Relaxed structures from a DFT study of MoO(NH3)Cl4 adsorbed on Mo/N-terminated β-Mo2N(001)

They can include metastable forms and reference structures, such as a clean host or a free molecule. Learned potentials proposed many of the starting structures, and made any amorphous part.

A slab (Cl4H3Mo73N37O), relaxed in rev-vdW-DF2 with the first 72 atoms held:
118
Lattice="12.0037 0 0 -3.0009 9.0027 0 0 0 27.5" pbc="T T F"
Mo 1.511 1.5 6
Mo 7.512 1.5 6
Mo -1.49 4.501 6
Mo 4.511 4.501 6
Mo 1.51 7.502 6
Mo 7.512 7.502 6
N 0.01 0 6.094
N 6.012 0 6.094
N 3.011 3.001 6.094
N 9.013 3.001 6.094
N 0.01 6.002 6.094
N 6.012 6.002 6.094
Mo 4.511 1.5 6.189
Mo 10.513 1.5 6.189
Mo 1.511 4.501 6.189
Mo 7.512 4.501 6.189
Mo -1.49 7.502 6.189
Mo 4.511 7.502 6.189
Mo 3.011 0 7.997
Mo 9.013 0 7.997
Mo 0.01 3.001 7.997
Mo 6.012 3.001 7.997
Mo 3.011 6.002 7.997
Mo 9.013 6.002 7.997
N 1.511 1.5 8.091
N 7.512 1.5 8.091
N -1.49 4.501 8.091
N 4.511 4.501 8.091
N 1.51 7.502 8.091
N 7.512 7.502 8.091
Mo 0.01 0 8.185
Mo 6.012 0 8.185
Mo 3.011 3.001 8.185
Mo 9.013 3.001 8.185
Mo 0.01 6.002 8.185
Mo 6.012 6.002 8.185
Mo 4.511 1.5 9.993
Mo 10.513 1.5 9.993
Mo 1.511 4.501 9.993
Mo 7.512 4.501 9.993
Mo -1.49 7.502 9.993
Mo 4.511 7.502 9.993
N 3.011 0 10.088
N 9.013 0 10.088
N 0.01 3.001 10.088
N 6.012 3.001 10.088
N 3.011 6.002 10.088
N 9.013 6.002 10.088
Mo 1.511 1.5 10.182
Mo 7.512 1.5 10.182
Mo -1.49 4.501 10.182
Mo 4.511 4.501 10.182
Mo 1.51 7.502 10.182
Mo 7.512 7.502 10.182
Mo 0.01 0 11.99
Mo 6.012 0 11.99
Mo 3.011 3.001 11.99
Mo 9.013 3.001 11.99
Mo 0.01 6.002 11.99
Mo 6.012 6.002 11.99
N 4.511 1.5 12.084
N 10.513 1.5 12.084
N 1.511 4.501 12.084
N 7.512 4.501 12.084
N -1.49 7.502 12.084
N 4.511 7.502 12.084
Mo 3.011 0 12.178
Mo 9.013 0 12.178
Mo 0.01 3.001 12.178
Mo 6.012 3.001 12.178
Mo 3.011 6.002 12.178
Mo 9.013 6.002 12.178
N 9.045 2.961 14.032
N 0.003 6.006 14.046
N -2.971 8.982 14.038
N 5.977 0.036 14.065
N 3.001 3.021 14.062
Mo -1.484 4.479 14.067
N 6.026 5.997 14.137
Mo 7.488 7.478 14.11
Mo 1.505 1.503 14.166
Mo 7.516 1.52 14.162
Mo 10.565 1.49 14.232
Mo 7.497 4.389 14.213
Mo 4.554 4.525 14.191
Mo -1.452 7.541 14.236
Mo 1.479 7.525 14.162
Mo 4.5 7.558 14.208
Mo 4.502 1.515 14.269
Mo 1.46 4.467 14.256
Mo 0.061 0.001 16.03
Mo 3.038 0.01 15.976
Mo 9.03 0.038 15.973
Mo 0.031 2.984 15.973
Mo 0.01 6.024 16.047
Mo 2.951 6 15.982
Mo 3.004 2.985 16.051
Mo 6 2.953 16.067
Mo 9.051 2.978 16.104
N -1.397 4.473 16.144
Mo 3.065 8.915 16.055
Mo 8.973 5.983 16.159
Mo 5.593 6.331 16.225
N 7.522 7.585 16.202
N 7.515 1.451 16.279
N 4.407 4.486 16.302
O 7.084 4.911 16.278
N 1.539 1.484 16.36
N 1.498 7.517 16.356
Mo 7.947 4.712 18.198
Cl 9.544 2.88 18.513
Cl 9.733 6.369 18.475
Cl 6.108 3.037 18.573
Cl 6.104 6.378 18.672
N 8.094 4.685 20.433
H 7.527 3.91 20.796
H 9.053 4.564 20.771
H 7.723 5.559 20.818

A slab (Cl4H3Mo73N37O, net moment 1.2 μB), relaxed in rev-vdW-DF2 with the first 72 atoms held:
118
Lattice="12.0037 0 0 -3.0009 9.0027 0 0 0 27.5" pbc="T T F"
Mo 1.511 1.5 6
Mo 7.512 1.5 6
Mo -1.49 4.501 6
Mo 4.511 4.501 6
Mo 1.51 7.502 6
Mo 7.512 7.502 6
N 0.01 0 6.094
N 6.012 0 6.094
N 3.011 3.001 6.094
N 9.013 3.001 6.094
N 0.01 6.002 6.094
N 6.012 6.002 6.094
Mo 4.511 1.5 6.189
Mo 10.513 1.5 6.189
Mo 1.511 4.501 6.189
Mo 7.512 4.501 6.189
Mo -1.49 7.502 6.189
Mo 4.511 7.502 6.189
Mo 3.011 0 7.997
Mo 9.013 0 7.997
Mo 0.01 3.001 7.997
Mo 6.012 3.001 7.997
Mo 3.011 6.002 7.997
Mo 9.013 6.002 7.997
N 1.511 1.5 8.091
N 7.512 1.5 8.091
N -1.49 4.501 8.091
N 4.511 4.501 8.091
N 1.51 7.502 8.091
N 7.512 7.502 8.091
Mo 0.01 0 8.185
Mo 6.012 0 8.185
Mo 3.011 3.001 8.185
Mo 9.013 3.001 8.185
Mo 0.01 6.002 8.185
Mo 6.012 6.002 8.185
Mo 4.511 1.5 9.993
Mo 10.513 1.5 9.993
Mo 1.511 4.501 9.993
Mo 7.512 4.501 9.993
Mo -1.49 7.502 9.993
Mo 4.511 7.502 9.993
N 3.011 0 10.088
N 9.013 0 10.088
N 0.01 3.001 10.088
N 6.012 3.001 10.088
N 3.011 6.002 10.088
N 9.013 6.002 10.088
Mo 1.511 1.5 10.182
Mo 7.512 1.5 10.182
Mo -1.49 4.501 10.182
Mo 4.511 4.501 10.182
Mo 1.51 7.502 10.182
Mo 7.512 7.502 10.182
Mo 0.01 0 11.99
Mo 6.012 0 11.99
Mo 3.011 3.001 11.99
Mo 9.013 3.001 11.99
Mo 0.01 6.002 11.99
Mo 6.012 6.002 11.99
N 4.511 1.5 12.084
N 10.513 1.5 12.084
N 1.511 4.501 12.084
N 7.512 4.501 12.084
N -1.49 7.502 12.084
N 4.511 7.502 12.084
Mo 3.011 0 12.178
Mo 9.013 0 12.178
Mo 0.01 3.001 12.178
Mo 6.012 3.001 12.178
Mo 3.011 6.002 12.178
Mo 9.013 6.002 12.178
Mo 1.515 1.484 14.018
N 3.016 2.991 14.043
N 9.011 3 14.045
Mo 10.479 4.52 13.962
N -3 8.998 14.018
N 6.017 0.002 14.081
N 0.001 6.003 14.062
N 6.007 5.998 14.074
Mo 7.537 1.521 14.206
Mo 1.578 4.531 14.232
Mo 4.487 4.488 14.189
Mo 1.488 7.491 14.183
Mo 7.505 7.546 14.177
Mo 4.5 1.491 14.276
Mo 10.473 1.466 14.265
Mo 7.532 4.496 14.272
Mo -1.49 7.511 14.273
Mo 4.518 7.502 14.275
Mo 8.989 6.008 15.934
Mo 6.026 3.001 15.985
Mo 0.067 3.062 16.027
N 10.391 4.536 16.006
Mo 3.049 6.021 15.975
Mo -0.002 8.99 15.961
Mo 5.967 8.982 15.99
Mo 11.964 0.009 16.087
N 1.53 1.485 16.085
Mo 9.008 2.924 16.125
Mo 3.06 3.013 16.115
Mo 0.132 5.911 16.097
Mo 6.052 5.971 16.059
Mo 2.986 8.992 16.067
N 4.542 4.522 16.347
N 7.473 7.516 16.331
N 7.463 1.462 16.375
N 1.515 7.496 16.359
O 0.399 4.516 17.495
Cl -0.096 0.539 18.472
Cl 2.583 2.904 18.634
Cl 9.568 3.001 18.601
Mo 0.083 3.085 18.764
Cl -0.04 4.996 20.217
N 0.002 2.105 20.818
H 0.764 1.441 20.984
H 11.124 1.607 20.978
H 0.068 2.878 21.488

A slab (Cl4H3Mo73N37O, net moment 0.8 μB), relaxed in rev-vdW-DF2 with the first 72 atoms held:
118
Lattice="12.0037 0 0 -3.0009 9.0027 0 0 0 27.5" pbc="T T F"
Mo 1.511 1.5 6
Mo 7.512 1.5 6
Mo -1.49 4.501 6
Mo 4.511 4.501 6
Mo 1.51 7.502 6
Mo 7.512 7.502 6
N 0.01 0 6.094
N 6.012 0 6.094
N 3.011 3.001 6.094
N 9.013 3.001 6.094
N 0.01 6.002 6.094
N 6.012 6.002 6.094
Mo 4.511 1.5 6.189
Mo 10.513 1.5 6.189
Mo 1.511 4.501 6.189
Mo 7.512 4.501 6.189
Mo -1.49 7.502 6.189
Mo 4.511 7.502 6.189
Mo 3.011 0 7.997
Mo 9.013 0 7.997
Mo 0.01 3.001 7.997
Mo 6.012 3.001 7.997
Mo 3.011 6.002 7.997
Mo 9.013 6.002 7.997
N 1.511 1.5 8.091
N 7.512 1.5 8.091
N -1.49 4.501 8.091
N 4.511 4.501 8.091
N 1.51 7.502 8.091
N 7.512 7.502 8.091
Mo 0.01 0 8.185
Mo 6.012 0 8.185
Mo 3.011 3.001 8.185
Mo 9.013 3.001 8.185
Mo 0.01 6.002 8.185
Mo 6.012 6.002 8.185
Mo 4.511 1.5 9.993
Mo 10.513 1.5 9.993
Mo 1.511 4.501 9.993
Mo 7.512 4.501 9.993
Mo -1.49 7.502 9.993
Mo 4.511 7.502 9.993
N 3.011 0 10.088
N 9.013 0 10.088
N 0.01 3.001 10.088
N 6.012 3.001 10.088
N 3.011 6.002 10.088
N 9.013 6.002 10.088
Mo 1.511 1.5 10.182
Mo 7.512 1.5 10.182
Mo -1.49 4.501 10.182
Mo 4.511 4.501 10.182
Mo 1.51 7.502 10.182
Mo 7.512 7.502 10.182
Mo 0.01 0 11.99
Mo 6.012 0 11.99
Mo 3.011 3.001 11.99
Mo 9.013 3.001 11.99
Mo 0.01 6.002 11.99
Mo 6.012 6.002 11.99
N 4.511 1.5 12.084
N 10.513 1.5 12.084
N 1.511 4.501 12.084
N 7.512 4.501 12.084
N -1.49 7.502 12.084
N 4.511 7.502 12.084
Mo 3.011 0 12.178
Mo 9.013 0 12.178
Mo 0.01 3.001 12.178
Mo 6.012 3.001 12.178
Mo 3.011 6.002 12.178
Mo 9.013 6.002 12.178
N 2.999 2.987 14.049
N 9.021 2.979 14.036
Mo 4.494 4.503 13.995
N 0.007 5.998 14.048
Mo 7.492 7.52 13.956
N 6.007 0 14.06
Mo 10.489 4.495 14.139
N -2.981 9.001 14.05
Mo 1.498 1.484 14.194
Mo 4.481 1.463 14.245
Mo 7.519 1.527 14.188
Mo 7.494 4.462 14.242
N 6.017 5.995 14.155
Mo -1.433 7.536 14.226
Mo 1.493 7.527 14.165
Mo 10.501 1.482 14.29
Mo 1.516 4.505 14.253
Mo 4.542 7.504 14.266
Mo 2.986 6.01 15.942
Mo 3.036 0.016 15.983
Mo 6.031 0.006 16.046
Mo 0.019 3.007 15.981
Mo 2.978 2.954 16.043
Mo 6.022 3.097 15.993
Mo 0.094 5.99 16.037
Mo 9.024 6.016 16.002
N 7.482 7.549 15.995
Mo 5.978 8.97 15.972
Mo 9.034 3.026 16.13
N 4.397 4.526 16.066
Mo -2.913 8.965 16.074
N -1.429 4.518 16.236
N 7.5 1.528 16.32
Mo 6.151 5.912 16.293
N 1.513 1.495 16.374
N 1.515 7.542 16.353
O 6.372 4.388 17.592
Cl 9.428 7.304 18.095
Cl 5.884 7.11 18.546
Cl 9.099 3.323 18.597
Mo 7.731 5.4 18.593
H 6.178 3.312 19.594
N 6.608 4.109 20.073
H 5.87 4.672 20.506
H 7.231 3.782 20.816
Cl 8.5 6.103 20.758

A slab (Cl4H3Mo73N37O), relaxed in rev-vdW-DF2 with the first 72 atoms held:
118
Lattice="12.0037 0 0 -3.0009 9.0027 0 0 0 27.5" pbc="T T F"
Mo 1.511 1.5 6
Mo 7.512 1.5 6
Mo -1.49 4.501 6
Mo 4.511 4.501 6
Mo 1.51 7.502 6
Mo 7.512 7.502 6
N 0.01 0 6.094
N 6.012 0 6.094
N 3.011 3.001 6.094
N 9.013 3.001 6.094
N 0.01 6.002 6.094
N 6.012 6.002 6.094
Mo 4.511 1.5 6.189
Mo 10.513 1.5 6.189
Mo 1.511 4.501 6.189
Mo 7.512 4.501 6.189
Mo -1.49 7.502 6.189
Mo 4.511 7.502 6.189
Mo 3.011 0 7.997
Mo 9.013 0 7.997
Mo 0.01 3.001 7.997
Mo 6.012 3.001 7.997
Mo 3.011 6.002 7.997
Mo 9.013 6.002 7.997
N 1.511 1.5 8.091
N 7.512 1.5 8.091
N -1.49 4.501 8.091
N 4.511 4.501 8.091
N 1.51 7.502 8.091
N 7.512 7.502 8.091
Mo 0.01 0 8.185
Mo 6.012 0 8.185
Mo 3.011 3.001 8.185
Mo 9.013 3.001 8.185
Mo 0.01 6.002 8.185
Mo 6.012 6.002 8.185
Mo 4.511 1.5 9.993
Mo 10.513 1.5 9.993
Mo 1.511 4.501 9.993
Mo 7.512 4.501 9.993
Mo -1.49 7.502 9.993
Mo 4.511 7.502 9.993
N 3.011 0 10.088
N 9.013 0 10.088
N 0.01 3.001 10.088
N 6.012 3.001 10.088
N 3.011 6.002 10.088
N 9.013 6.002 10.088
Mo 1.511 1.5 10.182
Mo 7.512 1.5 10.182
Mo -1.49 4.501 10.182
Mo 4.511 4.501 10.182
Mo 1.51 7.502 10.182
Mo 7.512 7.502 10.182
Mo 0.01 0 11.99
Mo 6.012 0 11.99
Mo 3.011 3.001 11.99
Mo 9.013 3.001 11.99
Mo 0.01 6.002 11.99
Mo 6.012 6.002 11.99
N 4.511 1.5 12.084
N 10.513 1.5 12.084
N 1.511 4.501 12.084
N 7.512 4.501 12.084
N -1.49 7.502 12.084
N 4.511 7.502 12.084
Mo 3.011 0 12.178
Mo 9.013 0 12.178
Mo 0.01 3.001 12.178
Mo 6.012 3.001 12.178
Mo 3.011 6.002 12.178
Mo 9.013 6.002 12.178
Mo 1.543 1.483 13.948
N 3.013 3.004 14.048
N 9.007 3.01 14.039
Mo -1.499 4.517 14.014
N 0.017 6.005 14.016
N 0.015 0.004 14.058
N 6.017 0.001 14.072
N 6.011 6.002 14.084
Mo 7.539 1.512 14.185
Mo 10.445 1.471 14.234
Mo 4.487 4.481 14.213
Mo 1.52 7.454 14.174
Mo 7.537 7.519 14.192
Mo 4.497 1.507 14.271
Mo 1.542 4.528 14.267
Mo 7.521 4.507 14.279
Mo -1.493 7.488 14.273
Mo 4.505 7.499 14.275
Mo 0.036 8.992 15.927
N 1.635 1.458 15.985
Mo 5.997 2.997 15.987
Mo 3.055 6.012 15.994
Mo 9.025 6.016 15.967
Mo 5.973 8.978 15.978
Mo 5.976 0.024 16.056
Mo 11.911 0.093 16.088
Mo -0.056 2.957 16.075
Mo 8.976 2.975 16.118
Mo 3.011 3.063 16.13
N 10.488 4.526 16.085
Mo 0.069 5.993 16.089
Mo 6.033 6.007 16.07
N 7.48 1.479 16.343
N 1.554 7.487 16.326
N 4.558 4.531 16.384
N 7.504 7.508 16.367
O -0.268 1.494 17.555
Cl 0.209 5.452 18.436
Cl 2.475 2.868 18.627
Cl 9.444 3.016 18.598
Mo -0.018 2.955 18.751
H 0.773 0.466 19.717
H 11.146 0.618 19.98
N 0.038 1.115 20.018
H 0.209 1.401 20.988
Cl -0.163 3.873 20.967

A slab (Cl4H3Mo73N37O), relaxed in rev-vdW-DF2 with the first 72 atoms held:
118
Lattice="12.0037 0 0 -3.0009 9.0027 0 0 0 27.5" pbc="T T F"
Mo 1.511 1.5 6
Mo 7.512 1.5 6
Mo -1.49 4.501 6
Mo 4.511 4.501 6
Mo 1.51 7.502 6
Mo 7.512 7.502 6
N 0.01 0 6.094
N 6.012 0 6.094
N 3.011 3.001 6.094
N 9.013 3.001 6.094
N 0.01 6.002 6.094
N 6.012 6.002 6.094
Mo 4.511 1.5 6.189
Mo 10.513 1.5 6.189
Mo 1.511 4.501 6.189
Mo 7.512 4.501 6.189
Mo -1.49 7.502 6.189
Mo 4.511 7.502 6.189
Mo 3.011 0 7.997
Mo 9.013 0 7.997
Mo 0.01 3.001 7.997
Mo 6.012 3.001 7.997
Mo 3.011 6.002 7.997
Mo 9.013 6.002 7.997
N 1.511 1.5 8.091
N 7.512 1.5 8.091
N -1.49 4.501 8.091
N 4.511 4.501 8.091
N 1.51 7.502 8.091
N 7.512 7.502 8.091
Mo 0.01 0 8.185
Mo 6.012 0 8.185
Mo 3.011 3.001 8.185
Mo 9.013 3.001 8.185
Mo 0.01 6.002 8.185
Mo 6.012 6.002 8.185
Mo 4.511 1.5 9.993
Mo 10.513 1.5 9.993
Mo 1.511 4.501 9.993
Mo 7.512 4.501 9.993
Mo -1.49 7.502 9.993
Mo 4.511 7.502 9.993
N 3.011 0 10.088
N 9.013 0 10.088
N 0.01 3.001 10.088
N 6.012 3.001 10.088
N 3.011 6.002 10.088
N 9.013 6.002 10.088
Mo 1.511 1.5 10.182
Mo 7.512 1.5 10.182
Mo -1.49 4.501 10.182
Mo 4.511 4.501 10.182
Mo 1.51 7.502 10.182
Mo 7.512 7.502 10.182
Mo 0.01 0 11.99
Mo 6.012 0 11.99
Mo 3.011 3.001 11.99
Mo 9.013 3.001 11.99
Mo 0.01 6.002 11.99
Mo 6.012 6.002 11.99
N 4.511 1.5 12.084
N 10.513 1.5 12.084
N 1.511 4.501 12.084
N 7.512 4.501 12.084
N -1.49 7.502 12.084
N 4.511 7.502 12.084
Mo 3.011 0 12.178
Mo 9.013 0 12.178
Mo 0.01 3.001 12.178
Mo 6.012 3.001 12.178
Mo 3.011 6.002 12.178
Mo 9.013 6.002 12.178
N 3.015 2.998 14.044
N -0.002 0.01 14.052
Mo 1.525 1.521 14.137
N 9.008 3.002 14.053
Mo -1.475 4.522 14.132
Mo 4.51 4.477 14.119
N 0.007 6.011 14.055
N 6.016 6.001 14.052
Mo 1.49 7.5 14.128
N 3.018 8.998 14.05
Mo 7.513 1.5 14.157
Mo 1.508 4.498 14.232
Mo 7.511 7.502 14.158
Mo 4.503 1.484 14.262
Mo 10.499 1.498 14.26
Mo 7.51 4.498 14.262
Mo -1.493 7.52 14.258
Mo 4.533 7.52 14.259
Mo 3.002 0.001 15.966
Mo 6.023 0.034 16.04
Mo 0.002 3.006 15.987
Mo 6.017 2.996 15.969
Mo 8.983 2.992 16.047
Mo 2.982 5.956 16.019
Mo 6.045 6.02 16.045
Mo 9.002 5.997 15.967
Mo 6.004 8.995 15.962
Mo 9.001 8.982 16.041
Mo 2.989 3.033 16.144
Mo 0.036 5.981 16.148
N 1.506 1.474 16.239
N 4.577 4.488 16.219
N 10.465 4.514 16.227
N 1.51 7.554 16.231
N 7.524 1.492 16.35
N 7.51 7.515 16.35
O 2.911 5.899 17.962
Cl -0.155 2.878 18.367
Cl 3.261 2.915 18.599
Mo 1.604 4.757 18.602
Cl -0.262 6.346 18.582
H 2.636 7.066 19.856
N 2.304 6.195 20.281
Cl 1.001 3.873 20.831
H 3.075 5.748 20.785
H 1.561 6.376 20.96
